Relaxed point defects in ZnCdTe2 (I-42d)

Each is one defect in a periodic cell, named by the atoms that it adds and removes. Nearby atoms may have rearranged, and its site needn't be the most stable one. Unless it was free, the lattice is the bulk crystal's, which may come from another functional.

One interstitial H atom (Cd12HTe24Zn12, charge +1), loosely relaxed in r2SCAN:
49
Lattice="3.1779 -9.5337 -6.2781 3.1779 9.5337 -6.2781 9.5337 -3.1779 6.2781" pbc="T T T"
Zn 6.367 -3.176 -9.514
Zn 6.277 3.256 -9.354
Cd 9.973 -0.392 -9.022
Te 4.76 -4.568 -7.919
Te 4.761 1.725 -7.867
Te 7.905 -1.78 -7.837
Cd 6.463 -6.236 -6.429
Zn 9.546 -3.207 -6.283
Cd 6.352 0.019 -6.267
Zn 9.498 3.167 -6.281
Cd 6.309 6.329 -6.314
Te 4.413 -7.725 -4.969
Te 14.455 -4.747 -4.753
Te 8.105 -4.759 -4.705
Te 4.613 -1.588 -4.734
Te 10.965 -1.588 -4.737
Te 8.103 1.58 -4.718
Te 4.611 4.739 -4.74
H 5.426 -8.761 -4.105
Zn 9.579 -6.355 -3.191
Cd 6.35 -3.161 -3.154
Cd 12.702 -3.178 -3.171
Zn 3.17 0.001 -3.189
Zn 9.539 -0.007 -3.158
Cd 6.365 3.172 -3.156
Cd 12.694 3.165 -3.16
Te 11.078 -11.253 -1.651
Te 7.988 -7.744 -1.562
Te 4.776 -4.917 -1.588
Te 11.119 -4.91 -1.598
Te 1.592 -1.44 -1.618
Te 7.947 -1.431 -1.596
Te 4.766 1.419 -1.609
Te 11.127 1.423 -1.597
Te 7.948 4.923 -1.601
Cd 9.555 -9.535 0.019
Zn 12.722 -6.324 -0.045
Cd 9.527 -3.174 -0.022
Zn 6.386 0.031 -0.043
Zn 12.703 -0.013 -0.035
Cd 9.548 3.178 -0.043
Te 11.291 -7.917 1.538
Te 7.802 -4.793 1.527
Te 4.961 -1.639 1.472
Te 11.276 -1.593 1.534
Te 7.806 1.596 1.53
Zn 6.364 -3.228 3.073
Cd 9.546 0.003 3.09
Zn 9.439 -3.237 6.122

One interstitial H atom (Cd12HTe24Zn12, charge -1), loosely relaxed in r2SCAN:
49
Lattice="3.1779 -9.5337 -6.2781 3.1779 9.5337 -6.2781 9.5337 -3.1779 6.2781" pbc="T T T"
Zn 6.214 -3.124 -9.454
Cd 9.519 -0.038 -9.352
Zn 6.293 3.184 -9.353
Te 4.744 -4.565 -7.806
Te 7.923 -1.803 -7.843
Te 4.717 1.702 -7.835
Cd 6.25 -6.444 -6.286
Zn 9.505 -3.222 -6.258
Cd 6.368 -0.02 -6.297
Zn 9.485 3.169 -6.252
Cd 12.628 0 -6.195
Cd 6.29 6.34 -6.202
Te 14.538 -4.692 -4.807
Te 8.078 -4.845 -4.713
Te 4.648 -1.629 -4.721
Te 10.925 -1.645 -4.651
Te 8.072 1.567 -4.679
Te 4.546 4.743 -4.662
Te 4.575 -7.952 -4.566
Cd 12.751 -3.31 -3.183
Zn 9.527 -6.419 -3.142
Cd 6.355 -3.253 -3.135
Zn 3.21 -0.076 -3.145
Zn 9.504 -0.037 -3.105
Cd 6.302 3.151 -3.103
Cd 12.636 3.155 -3.109
Zn 9.443 6.306 -3.106
Te 11.087 -4.954 -1.558
Te 1.602 -1.504 -1.606
H 1.488 1.803 -1.561
Te 10.938 -11.278 -1.54
Te 7.905 -7.79 -1.526
Te 4.713 -4.913 -1.519
Te 7.907 -1.478 -1.549
Te 4.77 1.373 -1.537
Te 11.065 1.421 -1.529
Te 7.91 4.846 -1.52
Zn 0.652 0.775 -0.699
Zn 12.674 -6.363 0.021
Cd 9.52 -3.203 0.014
Zn 6.364 -0.02 0.041
Zn 12.69 -0.02 -0.005
Cd 9.547 3.183 0.166
Te 11.301 -1.653 1.545
Te 11.237 -7.952 1.606
Te 7.742 -4.766 1.592
Te 4.879 -1.606 1.593
Te 7.818 1.503 1.64
Cd 9.621 -0.145 3.29

One interstitial H atom (Cd24HTe48Zn24, atomic moments summing to 0.6 μB), relaxed in r2SCAN:
97
Lattice="-9.5337 -9.5337 -6.2781 9.5337 -9.5337 -6.2781 6.3558 -6.3558 12.5562" pbc="T T T"
H 0.685 -18.182 -11.846
Te 1.815 -17.098 -10.592
Zn -0.011 -15.748 -9.277
Te -1.581 -17.315 -7.84
Te 1.596 -14.352 -7.725
Cd -0.002 -19.062 -6.267
Cd 6.311 -12.752 -6.284
Zn 3.18 -9.533 -6.273
Zn 3.178 -15.887 -6.246
Cd -0.023 -12.631 -6.19
Te 4.605 -20.66 -4.709
Te 1.745 -17.485 -4.697
Te -1.748 -14.301 -4.689
Te 4.593 -14.302 -4.672
Te 8.05 -11.174 -4.723
Te -4.603 -11.129 -4.71
Te 1.754 -11.074 -4.658
Te -1.755 -7.942 -4.704
Te 4.615 -7.949 -4.701
Zn 9.521 -12.719 -3.154
Zn 3.179 -19.075 -3.13
Cd 0.006 -15.89 -3.135
Cd 6.354 -15.892 -3.133
Zn -3.179 -12.718 -3.125
Zn 3.182 -12.687 -3.112
Cd -0.013 -9.502 -3.109
Cd 6.371 -9.531 -3.147
Zn -3.166 -6.351 -3.122
Zn 3.184 -6.358 -3.131
Cd -6.24 -9.584 -3.01
Te 1.6 -20.511 -1.565
Te 4.772 -17.644 -1.568
Te -4.773 -14.141 -1.565
Te 1.596 -14.144 -1.568
Te 7.936 -14.139 -1.572
Te -1.587 -11.276 -1.559
Te 4.784 -11.264 -1.555
Te 11.102 -11.285 -1.564
Te 1.597 -7.777 -1.551
Te -1.579 -4.92 -1.562
Te 4.776 -4.925 -1.567
Te -4.699 -7.763 -1.487
Zn 0.009 -19.071 -0.008
Zn 6.363 -19.071 0.005
Cd -3.162 -15.879 -0.014
Cd 3.186 -15.894 -0.01
Cd 9.508 -15.906 -0.025
Zn 0.01 -12.709 -0.002
Zn 6.358 -12.712 0.012
Zn 12.7 -12.715 0.003
Cd 3.184 -9.529 0.01
Zn 6.359 -6.358 0.009
Zn 0.007 -6.35 0.012
Cd 3.173 -3.181 -0.007
Cd -3.134 -9.539 0.055
Te 11.233 -14.298 1.534
Te 4.93 -20.667 1.569
Te 1.439 -17.48 1.562
Te 7.789 -17.492 1.572
Te -1.424 -14.293 1.559
Te 4.927 -14.309 1.569
Te 1.439 -11.124 1.571
Te 7.792 -11.125 1.576
Te -1.403 -7.933 1.601
Te 4.929 -7.942 1.579
Te 1.439 -4.766 1.577
Cd 3.183 -19.071 3.131
Cd 9.53 -19.073 3.149
Zn -0.011 -15.895 3.123
Zn 6.354 -15.9 3.138
Zn 12.645 -15.902 3.082
Cd -3.187 -12.73 3.125
Cd 3.178 -12.724 3.133
Cd 9.531 -12.714 3.149
Zn 6.359 -9.538 3.141
Cd 3.181 -6.358 3.143
Zn 0.015 -9.539 3.153
Te -1.592 -17.393 4.629
Te 14.215 -14.461 4.62
Te 4.757 -17.315 4.714
Te 11.114 -17.324 4.711
Te 1.576 -14.459 4.705
Te 7.945 -14.472 4.703
Te -1.598 -10.974 4.698
Te 4.772 -10.977 4.699
Te 1.601 -8.105 4.715
Te 7.948 -8.104 4.707
Cd 0.108 -12.599 6.24
Zn 3.169 -15.879 6.279
Cd 6.348 -12.735 6.261
Cd 12.716 -12.733 6.282
Zn 3.223 -9.512 6.27
Te 8.116 -11.16 7.811
Te 4.631 -7.923 7.832
Te 1.809 -11.059 7.874
Cd 6.348 -9.589 9.349
Zn 6.182 -6.53 12.349
